Relaxed structures from a DFT study of CH3F adsorbed on Si-terminated C49-TiSi2(021) (axes a < c < b)

They can include metastable forms and reference structures, such as a clean host or a free molecule. Learned potentials proposed many of the starting structures, and made any amorphous part.

A slab (CFH3Si60Ti30), relaxed in rev-vdW-DF2 with the first 50 atoms held:
95
Lattice="11.7086 0 0 -1.6479 11.592 0 0 0 25" pbc="T T F"
Si 1.822 2.099 6
Si 10.859 4.418 6
Si 8.188 6.736 6
Si 5.517 9.055 6
Si 2.845 11.373 6
Si 8.806 2.053 6.371
Si 6.135 4.371 6.371
Si 3.464 6.689 6.371
Si 0.793 9.008 6.371
Si 9.83 11.326 6.371
Ti 7.108 0.096 7.026
Ti 4.437 2.414 7.026
Ti 1.766 4.732 7.026
Ti -0.906 7.051 7.026
Ti 8.132 9.369 7.026
Ti 11.299 2.226 7.299
Ti 8.627 4.544 7.299
Ti 5.956 6.863 7.299
Ti 3.285 9.181 7.299
Ti 0.614 11.499 7.299
Si 9.6 0.269 7.954
Si 6.929 2.587 7.954
Si 4.258 4.906 7.954
Si 1.586 7.224 7.954
Si -1.085 9.543 7.954
Si 4.876 0.222 8.325
Si 2.205 2.541 8.325
Si -0.466 4.859 8.325
Si 8.571 7.177 8.325
Si 5.9 9.496 8.325
Si 0.732 0.844 9.162
Si 9.77 3.162 9.162
Si 7.098 5.481 9.162
Si 4.427 7.799 9.162
Si 1.756 10.117 9.162
Si 7.717 0.797 9.533
Si 5.045 3.115 9.533
Si 2.374 5.434 9.533
Si -0.297 7.752 9.533
Si 8.74 10.07 9.533
Ti 3.347 1.158 10.188
Ti 0.676 3.477 10.188
Ti 9.713 5.795 10.188
Ti 7.042 8.114 10.188
Ti 4.371 10.432 10.188
Ti 10.209 0.97 10.46
Ti 7.538 3.289 10.46
Ti 4.866 5.607 10.46
Ti 2.195 7.926 10.46
Ti -0.476 10.244 10.46
Si 5.845 1.337 11.136
Si 3.173 3.655 11.136
Si 0.501 5.974 11.136
Si 9.538 8.293 11.136
Si 6.867 10.612 11.137
Si 1.148 1.323 11.516
Si 10.185 3.641 11.514
Si 7.514 5.96 11.515
Si 4.843 8.279 11.515
Si 2.172 10.597 11.516
Si 8.714 1.945 12.32
Si 6.043 4.266 12.327
Si 3.372 6.584 12.326
Si 0.701 8.902 12.326
Si 9.738 11.221 12.327
Si 3.925 1.825 12.813
Si 1.254 4.141 12.811
Si 10.29 6.461 12.812
Si 7.62 8.78 12.815
Si 4.949 11.098 12.815
Ti 11.248 2.171 13.336
Ti 8.579 4.487 13.332
Ti 5.908 6.808 13.337
Ti 3.237 9.126 13.336
Ti 0.566 11.444 13.338
Ti 6.464 2.049 13.617
Ti 3.789 4.366 13.614
Ti 1.118 6.684 13.614
Ti 10.157 9.003 13.614
Ti 7.485 11.325 13.619
Si 4.793 0.128 14.367
Si 2.122 2.445 14.366
Si -0.55 4.759 14.36
Si 8.489 7.081 14.366
Si 5.817 9.401 14.367
Si 8.884 2.146 14.641
Si 6.216 4.465 14.643
Si 3.544 6.782 14.642
Si 0.874 9.099 14.642
Si 9.911 11.42 14.644
H 8.376 4.841 17.212
F 9.308 3.037 17.424
H 10.157 4.891 17.483
C 9.216 4.398 17.766
H 9.047 4.468 18.848

A slab (CFH3Si60Ti30), relaxed in rev-vdW-DF2 with the first 50 atoms held:
95
Lattice="11.7086 0 0 -1.6479 11.592 0 0 0 25" pbc="T T F"
Si 1.822 2.099 6
Si 10.859 4.418 6
Si 8.188 6.736 6
Si 5.517 9.055 6
Si 2.845 11.373 6
Si 8.806 2.053 6.371
Si 6.135 4.371 6.371
Si 3.464 6.689 6.371
Si 0.793 9.008 6.371
Si 9.83 11.326 6.371
Ti 7.108 0.096 7.026
Ti 4.437 2.414 7.026
Ti 1.766 4.732 7.026
Ti -0.906 7.051 7.026
Ti 8.132 9.369 7.026
Ti 11.299 2.226 7.299
Ti 8.627 4.544 7.299
Ti 5.956 6.863 7.299
Ti 3.285 9.181 7.299
Ti 0.614 11.499 7.299
Si 9.6 0.269 7.954
Si 6.929 2.587 7.954
Si 4.258 4.906 7.954
Si 1.586 7.224 7.954
Si -1.085 9.543 7.954
Si 4.876 0.222 8.325
Si 2.205 2.541 8.325
Si -0.466 4.859 8.325
Si 8.571 7.177 8.325
Si 5.9 9.496 8.325
Si 0.732 0.844 9.162
Si 9.77 3.162 9.162
Si 7.098 5.481 9.162
Si 4.427 7.799 9.162
Si 1.756 10.117 9.162
Si 7.717 0.797 9.533
Si 5.045 3.115 9.533
Si 2.374 5.434 9.533
Si -0.297 7.752 9.533
Si 8.74 10.07 9.533
Ti 3.347 1.158 10.188
Ti 0.676 3.477 10.188
Ti 9.713 5.795 10.188
Ti 7.042 8.114 10.188
Ti 4.371 10.432 10.188
Ti 10.209 0.97 10.46
Ti 7.538 3.289 10.46
Ti 4.866 5.607 10.46
Ti 2.195 7.926 10.46
Ti -0.476 10.244 10.46
Si 5.845 1.336 11.135
Si 3.173 3.656 11.135
Si 0.501 5.974 11.135
Si 9.537 8.294 11.135
Si 6.868 10.611 11.136
Si 1.148 1.323 11.515
Si 10.186 3.641 11.515
Si 7.515 5.96 11.516
Si 4.844 8.279 11.516
Si 2.172 10.597 11.516
Si 8.714 1.947 12.323
Si 6.044 4.266 12.327
Si 3.373 6.584 12.326
Si 0.701 8.903 12.327
Si 9.739 11.22 12.324
Si 3.927 1.824 12.81
Si 1.254 4.143 12.814
Si 10.29 6.464 12.808
Si 7.62 8.78 12.814
Si 4.948 11.098 12.814
Ti 11.251 2.171 13.335
Ti 8.581 4.487 13.339
Ti 5.908 6.808 13.337
Ti 3.237 9.126 13.337
Ti 0.564 11.445 13.339
Ti 6.461 2.048 13.616
Ti 3.79 4.367 13.613
Ti 1.118 6.685 13.612
Ti 10.156 9.004 13.615
Ti 7.485 11.323 13.615
Si 4.793 0.127 14.366
Si 2.128 2.442 14.361
Si -0.555 4.771 14.357
Si 8.489 7.081 14.366
Si 5.817 9.4 14.367
Si 8.888 2.141 14.641
Si 6.215 4.464 14.643
Si 3.544 6.782 14.642
Si 0.873 9.1 14.643
Si 9.906 11.42 14.642
F 11.08 2.156 17.18
H 1.148 3.131 17.41
H -0.34 4.122 17.641
C 0.131 3.146 17.827
H 0.147 2.921 18.901

A slab (CFH3Si60Ti30), relaxed in rev-vdW-DF2 with the first 50 atoms held:
95
Lattice="11.7086 0 0 -1.6479 11.592 0 0 0 25" pbc="T T F"
Si 1.822 2.099 6
Si 10.859 4.418 6
Si 8.188 6.736 6
Si 5.517 9.055 6
Si 2.845 11.373 6
Si 8.806 2.053 6.371
Si 6.135 4.371 6.371
Si 3.464 6.689 6.371
Si 0.793 9.008 6.371
Si 9.83 11.326 6.371
Ti 7.108 0.096 7.026
Ti 4.437 2.414 7.026
Ti 1.766 4.732 7.026
Ti -0.906 7.051 7.026
Ti 8.132 9.369 7.026
Ti 11.299 2.226 7.299
Ti 8.627 4.544 7.299
Ti 5.956 6.863 7.299
Ti 3.285 9.181 7.299
Ti 0.614 11.499 7.299
Si 9.6 0.269 7.954
Si 6.929 2.587 7.954
Si 4.258 4.906 7.954
Si 1.586 7.224 7.954
Si -1.085 9.543 7.954
Si 4.876 0.222 8.325
Si 2.205 2.541 8.325
Si -0.466 4.859 8.325
Si 8.571 7.177 8.325
Si 5.9 9.496 8.325
Si 0.732 0.844 9.162
Si 9.77 3.162 9.162
Si 7.098 5.481 9.162
Si 4.427 7.799 9.162
Si 1.756 10.117 9.162
Si 7.717 0.797 9.533
Si 5.045 3.115 9.533
Si 2.374 5.434 9.533
Si -0.297 7.752 9.533
Si 8.74 10.07 9.533
Ti 3.347 1.158 10.188
Ti 0.676 3.477 10.188
Ti 9.713 5.795 10.188
Ti 7.042 8.114 10.188
Ti 4.371 10.432 10.188
Ti 10.209 0.97 10.46
Ti 7.538 3.289 10.46
Ti 4.866 5.607 10.46
Ti 2.195 7.926 10.46
Ti -0.476 10.244 10.46
Si 5.843 1.339 11.135
Si 3.173 3.656 11.136
Si 0.503 5.973 11.135
Si 9.539 8.292 11.135
Si 6.867 10.611 11.135
Si 1.149 1.324 11.516
Si 10.185 3.642 11.516
Si 7.514 5.96 11.515
Si 4.843 8.278 11.515
Si 2.172 10.597 11.516
Si 8.715 1.948 12.327
Si 6.044 4.264 12.323
Si 3.371 6.584 12.324
Si 0.702 8.902 12.327
Si 9.739 11.221 12.326
Si 3.925 1.824 12.814
Si 1.253 4.143 12.814
Si 10.293 6.461 12.809
Si 7.62 8.78 12.815
Si 4.948 11.1 12.81
Ti 11.251 2.171 13.337
Ti 8.577 4.49 13.339
Ti 5.908 6.807 13.335
Ti 3.238 9.124 13.339
Ti 0.566 11.444 13.337
Ti 6.461 2.048 13.616
Ti 3.791 4.368 13.615
Ti 1.118 6.685 13.615
Ti 10.156 9.003 13.613
Ti 7.484 11.322 13.613
Si 4.793 0.126 14.366
Si 2.122 2.445 14.367
Si -0.55 4.764 14.366
Si 8.495 7.077 14.359
Si 5.812 9.405 14.36
Si 8.887 2.145 14.643
Si 6.21 4.464 14.641
Si 3.546 6.777 14.641
Si 0.872 9.1 14.643
Si 9.91 11.419 14.642
F 5.801 6.62 17.188
H 6.627 8.479 17.343
H 7.707 7.091 17.739
C 6.69 7.497 17.833
H 6.396 7.57 18.889

A slab (CFH3Si60Ti30), relaxed in rev-vdW-DF2 with the first 50 atoms held:
95
Lattice="11.7086 0 0 -1.6479 11.592 0 0 0 25" pbc="T T F"
Si 1.822 2.099 6
Si 10.859 4.418 6
Si 8.188 6.736 6
Si 5.517 9.055 6
Si 2.845 11.373 6
Si 8.806 2.053 6.371
Si 6.135 4.371 6.371
Si 3.464 6.689 6.371
Si 0.793 9.008 6.371
Si 9.83 11.326 6.371
Ti 7.108 0.096 7.026
Ti 4.437 2.414 7.026
Ti 1.766 4.732 7.026
Ti -0.906 7.051 7.026
Ti 8.132 9.369 7.026
Ti 11.299 2.226 7.299
Ti 8.627 4.544 7.299
Ti 5.956 6.863 7.299
Ti 3.285 9.181 7.299
Ti 0.614 11.499 7.299
Si 9.6 0.269 7.954
Si 6.929 2.587 7.954
Si 4.258 4.906 7.954
Si 1.586 7.224 7.954
Si -1.085 9.543 7.954
Si 4.876 0.222 8.325
Si 2.205 2.541 8.325
Si -0.466 4.859 8.325
Si 8.571 7.177 8.325
Si 5.9 9.496 8.325
Si 0.732 0.844 9.162
Si 9.77 3.162 9.162
Si 7.098 5.481 9.162
Si 4.427 7.799 9.162
Si 1.756 10.117 9.162
Si 7.717 0.797 9.533
Si 5.045 3.115 9.533
Si 2.374 5.434 9.533
Si -0.297 7.752 9.533
Si 8.74 10.07 9.533
Ti 3.347 1.158 10.188
Ti 0.676 3.477 10.188
Ti 9.713 5.795 10.188
Ti 7.042 8.114 10.188
Ti 4.371 10.432 10.188
Ti 10.209 0.97 10.46
Ti 7.538 3.289 10.46
Ti 4.866 5.607 10.46
Ti 2.195 7.926 10.46
Ti -0.476 10.244 10.46
Si 5.843 1.338 11.135
Si 3.173 3.656 11.136
Si 0.503 5.973 11.135
Si 9.539 8.292 11.135
Si 6.867 10.611 11.135
Si 1.149 1.324 11.516
Si 10.185 3.642 11.516
Si 7.514 5.96 11.515
Si 4.843 8.278 11.515
Si 2.172 10.597 11.516
Si 8.715 1.948 12.327
Si 6.044 4.264 12.323
Si 3.371 6.584 12.324
Si 0.702 8.902 12.327
Si 9.739 11.221 12.326
Si 3.925 1.824 12.814
Si 1.254 4.143 12.814
Si 10.294 6.461 12.809
Si 7.62 8.78 12.815
Si 4.948 11.1 12.81
Ti 11.251 2.171 13.337
Ti 8.577 4.49 13.339
Ti 5.908 6.807 13.335
Ti 3.238 9.124 13.339
Ti 0.566 11.444 13.337
Ti 6.461 2.048 13.615
Ti 3.791 4.368 13.615
Ti 1.119 6.685 13.615
Ti 10.156 9.003 13.612
Ti 7.485 11.322 13.613
Si 4.794 0.126 14.366
Si 2.122 2.445 14.367
Si -0.55 4.764 14.366
Si 8.495 7.077 14.359
Si 5.812 9.405 14.36
Si 8.887 2.145 14.643
Si 6.21 4.464 14.641
Si 3.546 6.777 14.641
Si 0.873 9.101 14.642
Si 9.91 11.419 14.642
F 5.821 6.625 17.173
H 6.647 8.482 17.347
H 7.726 7.091 17.731
C 6.709 7.495 17.828
H 6.414 7.558 18.883

A slab (CFH3Si60Ti30), relaxed in rev-vdW-DF2 with the first 50 atoms held:
95
Lattice="11.7086 0 0 -1.6479 11.592 0 0 0 25" pbc="T T F"
Si 1.822 2.099 6
Si 10.859 4.418 6
Si 8.188 6.736 6
Si 5.517 9.055 6
Si 2.845 11.373 6
Si 8.806 2.053 6.371
Si 6.135 4.371 6.371
Si 3.464 6.689 6.371
Si 0.793 9.008 6.371
Si 9.83 11.326 6.371
Ti 7.108 0.096 7.026
Ti 4.437 2.414 7.026
Ti 1.766 4.732 7.026
Ti -0.906 7.051 7.026
Ti 8.132 9.369 7.026
Ti 11.299 2.226 7.299
Ti 8.627 4.544 7.299
Ti 5.956 6.863 7.299
Ti 3.285 9.181 7.299
Ti 0.614 11.499 7.299
Si 9.6 0.269 7.954
Si 6.929 2.587 7.954
Si 4.258 4.906 7.954
Si 1.586 7.224 7.954
Si -1.085 9.543 7.954
Si 4.876 0.222 8.325
Si 2.205 2.541 8.325
Si -0.466 4.859 8.325
Si 8.571 7.177 8.325
Si 5.9 9.496 8.325
Si 0.732 0.844 9.162
Si 9.77 3.162 9.162
Si 7.098 5.481 9.162
Si 4.427 7.799 9.162
Si 1.756 10.117 9.162
Si 7.717 0.797 9.533
Si 5.045 3.115 9.533
Si 2.374 5.434 9.533
Si -0.297 7.752 9.533
Si 8.74 10.07 9.533
Ti 3.347 1.158 10.188
Ti 0.676 3.477 10.188
Ti 9.713 5.795 10.188
Ti 7.042 8.114 10.188
Ti 4.371 10.432 10.188
Ti 10.209 0.97 10.46
Ti 7.538 3.289 10.46
Ti 4.866 5.607 10.46
Ti 2.195 7.926 10.46
Ti -0.476 10.244 10.46
Si 5.845 1.336 11.135
Si 3.173 3.656 11.135
Si 0.501 5.974 11.135
Si 9.537 8.294 11.135
Si 6.868 10.611 11.136
Si 1.148 1.323 11.515
Si 10.185 3.641 11.515
Si 7.515 5.96 11.516
Si 4.844 8.279 11.516
Si 2.171 10.597 11.516
Si 8.714 1.947 12.323
Si 6.044 4.265 12.327
Si 3.373 6.584 12.326
Si 0.701 8.903 12.327
Si 9.739 11.22 12.324
Si 3.927 1.824 12.81
Si 1.254 4.143 12.815
Si 10.29 6.464 12.809
Si 7.62 8.779 12.814
Si 4.948 11.098 12.814
Ti 11.251 2.171 13.335
Ti 8.581 4.487 13.339
Ti 5.908 6.807 13.337
Ti 3.237 9.126 13.337
Ti 0.563 11.445 13.339
Ti 6.461 2.048 13.615
Ti 3.79 4.367 13.613
Ti 1.118 6.685 13.612
Ti 10.156 9.004 13.615
Ti 7.485 11.323 13.615
Si 4.793 0.127 14.366
Si 2.128 2.441 14.36
Si -0.555 4.77 14.359
Si 8.489 7.081 14.366
Si 5.817 9.4 14.367
Si 8.888 2.14 14.641
Si 6.215 4.464 14.643
Si 3.544 6.782 14.642
Si 0.873 9.1 14.643
Si 9.906 11.419 14.641
F 11.084 2.077 17.185
H 1.146 3.067 17.398
H -0.347 4.037 17.674
C 0.137 3.064 17.834
H 0.176 2.82 18.904
